Relaxed surfaces of CsYbGaSe3 (Cmcm)

Miller indices refer to the conventional cell with roughly a = 4.1 Å, b = 15.9 Å, c = 11.4 Å. A slab's termination, or an adsorbate's site, needn't be the most stable one. Unless it was free, the lattice is the bulk crystal's, which may come from another functional.

A (112) slab (8 Cs, 8 Ga, 24 Se and 8 Yb atoms, net moment 4 μB), relaxed in r2SCAN with the first 16 atoms held:
48
Lattice="8.3234 0 0 2.1534 13.8366 0 0 0 29.9237" pbc="T T F"
Ga 6.117 7.695 13.186
Yb 6.17 4.144 13.312
Yb 7.247 11.062 13.312
Ga 6.222 0.593 13.437
Cs 2.143 7.018 14.108
Se 4.889 9.519 14.125
Se 6.44 13.435 14.791
Se 7.45 2.035 14.897
Se 3.813 3.829 15.027
Se 6.977 6.266 15.133
Se 8.527 10.181 15.798
Cs 2.951 12.683 15.816
Ga 5.041 5.272 16.487
Yb 5.093 1.72 16.612
Yb 6.17 8.639 16.612
Ga 7.299 12.006 16.737
Se 6.116 4.358 8.434
Se 6.354 8.708 8.485
Cs 2.585 3.686 8.646
Se 8.312 1.05 9.204
Ga 7.604 10.3 9.733
Ga 7.2 2.98 9.979
Yb 6.886 6.506 10.062
Yb 8.405 13.298 10.275
Cs 3.429 9.729 10.444
Se 6.013 12.054 10.923
Se 8.442 4.459 11.485
Se 5.304 1.924 11.575
Se 4.765 6.248 11.846
Se 8.048 8.551 11.989
Cs 1.847 1.24 12.369
Se 9.646 12.555 12.642
Se 3.77 7.146 17.282
Cs 1.093 4.624 17.555
Se 5.369 11.149 17.935
Se 8.651 13.453 18.078
Se 5.959 3.94 18.348
Se 2.821 1.406 18.438
Se 7.404 7.646 19.001
Cs 1.664 9.972 19.48
Yb 5.012 6.403 19.649
Ga 4.063 2.884 19.945
Yb 6.53 13.195 19.861
Ga 5.812 9.401 20.191
Se 2.951 4.814 20.719
Cs 0.355 2.178 21.277
Se 7.063 10.993 21.438
Se 5.147 1.506 21.49

A (112) slab (8 Cs, 8 Ga, 24 Se and 8 Yb atoms, net moment 4 μB), relaxed in r2SCAN with the first 16 atoms held:
48
Lattice="8.3234 0 0 2.1534 13.8366 0 0 0 29.451" pbc="T T F"
Ga 8.271 12.541 12.95
Yb 7.247 2.072 13.075
Yb 8.323 8.99 13.075
Ga 8.376 5.439 13.201
Se 4.889 0.529 13.889
Cs 4.296 11.864 13.872
Se 6.44 4.445 14.554
Se 1.281 6.881 14.66
Se 5.966 8.676 14.791
Se 9.13 11.112 14.897
Se 0.204 1.191 15.562
Cs 2.951 3.693 15.579
Ga 7.194 10.118 16.25
Yb 7.247 6.567 16.376
Yb 8.323 13.485 16.376
Ga 7.299 3.016 16.501
Se 8.309 13.308 8.251
Se 0.86 2.178 8.375
Se 2.15 6.284 8.933
Cs 5.095 8.562 8.99
Ga 7.228 1.293 9.227
Ga 9.204 8.219 9.587
Yb 8.609 4.42 9.897
Yb 9.194 11.38 10.036
Cs 3.387 0.695 10.335
Se 6.136 2.997 10.552
Se 7.43 6.772 11.387
Se 2.37 9.443 11.409
Se 6.93 11.071 11.597
Se 10.186 13.427 11.764
Cs 3.918 6.183 12.175
Se 1.323 3.585 12.374
Se 5.924 11.972 17.077
Cs 3.328 9.374 17.276
Se 5.384 2.13 17.687
Se 8.64 4.486 17.854
Se 4.877 6.114 18.042
Se 8.14 8.785 18.064
Se 9.434 12.56 18.898
Cs 1.706 1.025 19.116
Yb 6.376 4.177 19.415
Yb 6.961 11.137 19.554
Ga 6.366 7.338 19.864
Ga 6.189 0.428 20.224
Cs 2.152 6.995 20.461
Se 5.097 9.273 20.518
Se 6.386 13.38 21.076
Se 7.261 2.249 21.2

A (130) slab (8 Cs, 8 Ga, 24 Se and 8 Yb atoms, net moment 4 μB), relaxed in r2SCAN with the first 20 atoms held:
48
Lattice="10.2531 0 0 0 11.1531 0 0 0 28.9185" pbc="T T F"
Se 5.174 6.338 12.3
Se 1.731 8.365 12.28
Se 5.174 10.391 12.3
Yb 2.386 0 12.797
Yb 2.386 5.577 12.797
Se 9.852 0.762 13.294
Se 3.042 2.788 13.314
Se 9.852 4.815 13.294
Cs 6.748 2.788 13.542
Ga 0.596 2.788 14.081
Ga 1.555 8.365 14.838
Cs 5.656 8.365 15.377
Se 2.552 6.338 15.624
Se 9.362 8.365 15.604
Se 2.552 10.391 15.624
Yb 10.017 0 16.121
Yb 10.017 5.577 16.121
Se 7.23 0.762 16.618
Se 0.419 2.788 16.638
Se 7.23 4.815 16.618
Ga 6.693 8.365 8.097
Cs 0.546 8.365 8.567
Se 7.698 6.314 8.85
Se 7.698 10.416 8.85
Se 4.197 8.365 9.059
Yb 5.071 -0.001 9.622
Yb 5.071 5.577 9.622
Cs 9.34 2.788 9.828
Se 2.238 0.724 9.957
Se 2.238 4.853 9.957
Se 5.537 2.788 10.096
Ga 3.187 2.788 10.65
Ga 4.178 8.365 11.511
Cs 8.272 8.365 11.937
Cs 4.132 2.788 16.981
Ga 8.226 2.788 17.408
Ga 9.217 8.365 18.268
Se 6.867 8.365 18.822
Se 10.166 6.3 18.962
Se 10.166 10.429 18.962
Cs 3.064 8.365 19.09
Yb 7.333 0.001 19.296
Yb 7.333 5.576 19.296
Se 8.207 2.788 19.859
Se 4.706 0.737 20.068
Se 4.706 4.839 20.068
Cs 1.605 2.788 20.351
Ga 5.711 2.788 20.822

A (131) slab (8 Cs, 8 Ga, 24 Se and 8 Yb atoms, net moment 4 μB), relaxed in r2SCAN with the first 16 atoms held:
48
Lattice="10.2531 0 0 2.6222 11.6379 0 0 0 28.6565" pbc="T T F"
Se 9.852 1.624 12.068
Se 1.731 5.316 12.11
Ga 3.218 11.096 12.243
Se 5.174 7.253 12.708
Yb 2.386 7.841 13.402
Se 9.852 8.429 14.096
Ga 1.555 4.586 14.561
Se 2.552 2.419 14.736
Se 3.042 10.365 14.693
Cs 6.748 10.3 14.912
Yb 10.017 1.547 14.994
Cs 5.656 4.432 15.077
Se 7.23 0.675 15.253
Se 9.362 4.367 15.296
Ga 10.849 10.146 15.428
Se 2.552 6.303 15.893
Se 7.433 4.204 7.93
Se 5.545 0.467 8.444
Cs 9.277 0.791 8.477
Cs 10.799 5.784 8.47
Ga 6.602 6.174 8.701
Ga 5.746 11.614 8.683
Yb 4.919 3.068 8.837
Se 2.199 2.48 8.899
Se 4.184 6.185 9.058
Se 7.69 8.055 9.345
Yb 5.05 8.869 10.267
Se 2.25 9.395 10.87
Ga 4.177 5.498 11.469
Se 5.175 3.352 11.643
Cs 9.301 11.212 11.694
Yb 2.377 2.387 11.783
Se 5.593 11.238 11.761
Cs 8.333 5.457 12.053
Yb 10.057 6.904 16.615
Se 7.267 7.54 17.041
Se 10.84 9.458 17.78
Se 10.198 1.424 17.906
Ga 9.243 3.586 17.856
Yb 7.38 0.641 18.029
Se 6.874 3.411 18.279
Ga 8.311 9.153 18.617
Se 7.415 11.33 18.608
Cs 4.202 9.359 18.878
Se 10.127 5.404 19.082
Cs 3.171 3.744 19.196
Yb 7.289 5.972 19.357
Se 5.021 6.459 20.511
